Relaxed structures: Fm-3m Pt(100) on I4/mmm Sr2TiO4(001)

10 cells of Pt(100) on 5 of Sr2TiO4(001), with [021] along [2-10]; the film is strained by −1.4% and −1.4% in the plane and +2.2% along its normal. The learned potential PET-MAD placed the film on the substrate, for up to three pairs of terminations. DFT then relaxed up to 6 Å on each side of the interface, with the rest of the substrate held and the rest of the film rigid, and the same atoms of each slab alone.

The interface (O60Pt60Sr30Ti15), relaxed in r2SCAN+rVV10:
165
Lattice="3.8813 7.7626 0 -7.7626 3.8813 0 0 0 43.2" pbc="T T F"
O -3.888 3.88 7.093
O -0.007 3.88 7.093
O -3.888 7.762 7.093
O -0.007 7.762 7.093
O 3.874 7.762 7.093
Sr -1.936 1.946 7.259
Sr -5.817 5.828 7.259
Sr -1.936 5.828 7.259
Sr 1.946 5.828 7.259
Sr -1.936 9.709 7.259
Ti 0.002 0.004 9.033
O -3.884 1.941 9.045
O -0.003 1.942 9.045
O -5.825 3.882 9.047
Ti -3.879 3.885 9.033
O -1.944 3.882 9.047
Ti 0.002 3.885 9.033
O 1.937 3.883 9.047
O -3.884 5.823 9.045
O -0.003 5.823 9.045
Ti -3.879 7.767 9.033
O -1.944 7.764 9.047
Ti 0.002 7.767 9.033
O 1.937 7.764 9.047
O -3.884 9.704 9.045
Sr -1.939 1.944 10.891
Sr -5.82 5.825 10.891
Sr -1.939 5.825 10.891
Sr 1.942 5.825 10.891
Sr -1.939 9.706 10.891
O -3.886 3.882 11.046
O -0.005 3.882 11.046
O -3.886 7.764 11.046
O -0.005 7.763 11.046
O 3.876 7.763 11.046
O -1.941 1.941 13.359
O -5.822 5.822 13.359
O -1.941 5.822 13.359
O 1.941 5.822 13.359
O -1.941 9.703 13.359
Sr 0 0 13.518
Sr -3.881 3.881 13.518
Sr 0 3.881 13.518
Sr -3.881 7.763 13.518
Sr 0 7.763 13.518
O -3.881 1.941 15.349
Ti -1.941 1.941 15.349
O 0 1.941 15.349
O -5.822 3.881 15.349
O -1.941 3.881 15.349
O 1.941 3.881 15.349
Ti -5.822 5.822 15.349
O -3.881 5.822 15.349
Ti -1.941 5.822 15.349
O 0 5.822 15.349
Ti 1.941 5.822 15.349
O -1.941 7.763 15.349
O 1.941 7.763 15.349
O -3.881 9.703 15.349
Ti -1.941 9.703 15.349
Sr 0 0 17.18
Sr -3.881 3.881 17.18
Sr 0 3.881 17.18
Sr -3.881 7.763 17.18
Sr 0 7.763 17.18
O -1.941 1.941 17.338
O -5.822 5.822 17.338
O -1.941 5.822 17.338
O 1.941 5.822 17.338
O -1.941 9.703 17.338
O -3.882 7.761 19.587
O -7.747 3.888 19.652
O -3.897 3.873 19.652
O -0.006 3.895 19.652
O 0.009 7.745 19.652
Sr -1.94 1.939 19.796
Sr -5.796 5.842 19.812
Sr -1.962 5.848 19.812
Sr 1.961 5.794 19.812
Sr -1.969 9.683 19.812
O -3.886 1.945 21.603
O 0.006 1.934 21.605
Ti -3.877 3.892 21.597
O -1.935 3.885 21.603
Ti 0.011 3.876 21.599
O 1.926 3.885 21.602
O -3.886 5.806 21.6
O -1.925 7.756 21.598
Ti -0.013 7.766 21.597
O 1.936 7.756 21.605
O -3.876 9.717 21.6
Ti -3.887 11.631 21.6
O -5.821 3.88 21.692
O 0.001 5.821 21.691
Ti -3.882 7.762 21.676
Sr -1.942 1.941 23.325
Sr -5.798 5.799 23.521
Sr -1.92 5.846 23.521
Sr 1.918 5.797 23.521
O -3.879 7.761 23.483
Sr -1.964 9.723 23.521
O 0.029 3.799 23.633
O -3.8 3.909 23.633
O 3.801 7.731 23.632
O -0.031 7.842 23.632
Pt -0.627 0.346 25.627
Pt -0.347 3.254 25.629
Pt -3.257 3.535 25.63
Pt 0.346 8.387 25.628
Pt -5.824 3.879 26.333
Pt -0.002 5.821 26.333
Pt -2.728 6.2 26.401
Pt -5.444 6.606 26.401
Pt -2.322 8.915 26.401
Pt -5.038 9.322 26.401
Pt -1.942 1.936 27.385
Pt 0.592 1.582 28.113
Pt -4.476 2.294 28.113
Pt -1.587 4.471 28.111
Pt 1.583 7.166 28.115
Pt 1.096 4.258 28.225
Pt -4.263 4.977 28.225
Pt -1.1 7.38 28.225
Pt -3.503 10.543 28.225
Pt -3.883 7.76 28.318
Pt -0.792 0.433 30.138
Pt -0.438 3.087 30.137
Pt -3.093 3.442 30.137
Pt 0.434 8.55 30.137
Pt -5.824 3.878 30.153
Pt 2.708 5.477 30.177
Pt -0.003 5.819 30.153
Pt -2.712 6.16 30.176
Pt -5.483 6.588 30.177
Pt -2.284 8.931 30.177
Pt 0.774 1.549 32.153
Pt -1.943 1.937 32.153
Pt 1.162 4.266 32.153
Pt -1.555 4.654 32.153
Pt -4.272 5.042 32.153
Pt 1.55 6.983 32.153
Pt -1.167 7.371 32.153
Pt -3.883 7.759 32.153
Pt -0.778 10.088 32.153
Pt -3.495 10.476 32.153
Pt -0.39 3.101 34.155
Pt -3.107 3.49 34.155
Pt -5.824 3.878 34.155
Pt 2.715 5.43 34.155
Pt -0.002 5.818 34.155
Pt -2.719 6.206 34.155
Pt -5.436 6.595 34.155
Pt 3.103 8.147 34.155
Pt 0.386 8.535 34.155
Pt -2.331 8.923 34.155
Pt 0.775 1.551 36.108
Pt -1.942 1.939 36.108
Pt 1.163 4.268 36.108
Pt -1.554 4.656 36.108
Pt -4.271 5.044 36.108
Pt 1.551 6.985 36.108
Pt -1.166 7.373 36.108
Pt -3.883 7.761 36.108
Pt -0.778 10.09 36.108
Pt -3.495 10.478 36.108

The strained slab of Fm-3m Pt(100) alone (Pt60), relaxed in r2SCAN+rVV10:
60
Lattice="3.8813 7.7626 0 -7.7626 3.8813 0 0 0 23.04" pbc="T T F"
Pt -0.392 3.102 6.588
Pt -3.108 3.49 6.588
Pt -5.825 3.878 6.588
Pt 2.713 5.431 6.588
Pt -0.004 5.819 6.588
Pt -2.72 6.207 6.588
Pt -5.438 6.595 6.588
Pt 3.101 8.147 6.588
Pt 0.384 8.536 6.588
Pt -2.332 8.924 6.588
Pt 0.772 1.548 8.541
Pt -1.945 1.936 8.541
Pt 1.161 4.265 8.54
Pt -1.557 4.653 8.541
Pt -4.273 5.041 8.54
Pt 1.548 6.982 8.541
Pt -1.169 7.37 8.54
Pt -3.885 7.758 8.54
Pt -0.78 10.087 8.541
Pt -3.497 10.475 8.54
Pt -0.393 3.099 10.529
Pt -3.11 3.487 10.529
Pt -5.827 3.875 10.529
Pt 2.712 5.428 10.529
Pt -0.005 5.816 10.529
Pt -2.722 6.204 10.529
Pt -5.439 6.592 10.529
Pt 3.1 8.145 10.529
Pt 0.383 8.533 10.529
Pt -2.334 8.921 10.529
Pt 0.771 1.545 12.517
Pt -1.945 1.933 12.517
Pt 1.16 4.262 12.517
Pt -1.557 4.65 12.517
Pt -4.274 5.039 12.517
Pt 1.548 6.979 12.517
Pt -1.169 7.367 12.517
Pt -3.886 7.756 12.517
Pt -0.781 10.084 12.517
Pt -3.498 10.472 12.517
Pt -0.393 3.098 14.52
Pt -3.11 3.486 14.52
Pt -5.827 3.874 14.52
Pt 2.712 5.426 14.52
Pt -0.005 5.814 14.52
Pt -2.722 6.203 14.52
Pt -5.439 6.591 14.52
Pt 3.1 8.143 14.52
Pt 0.383 8.531 14.52
Pt -2.334 8.92 14.52
Pt 0.772 1.547 16.472
Pt -1.945 1.935 16.472
Pt 1.16 4.264 16.472
Pt -1.557 4.652 16.472
Pt -4.274 5.04 16.472
Pt 1.548 6.981 16.472
Pt -1.169 7.369 16.472
Pt -3.885 7.757 16.472
Pt -0.78 10.086 16.472
Pt -3.497 10.474 16.472
